Relaxed surfaces of Zr5C4Tl4 (P-3m1)

Miller indices refer to the conventional cell with roughly a = 3.4 Å, c = 23.9 Å. A slab's termination, or an adsorbate's site, needn't be the most stable one. Unless it was free, the lattice is the bulk crystal's, which may come from another functional.

A (0001) slab (4 C, 4 Tl and 5 Zr atoms), relaxed in r2SCAN:
13
Lattice="3.3605 0 0 -1.6802 2.9102 0 0 0 36.3637" pbc="T T F"
Tl 0 1.94 7.535
Tl 0 0 10.343
Zr 1.68 0.97 12.908
C 0 0 14.054
Zr 0 1.94 15.542
C 1.68 0.97 16.816
Zr 0 0 18.182
C 0 1.94 19.547
Zr 1.68 0.97 20.822
C 0 0 22.31
Zr 0 1.94 23.455
Tl 0 0 26.02
Tl 1.68 0.97 28.829
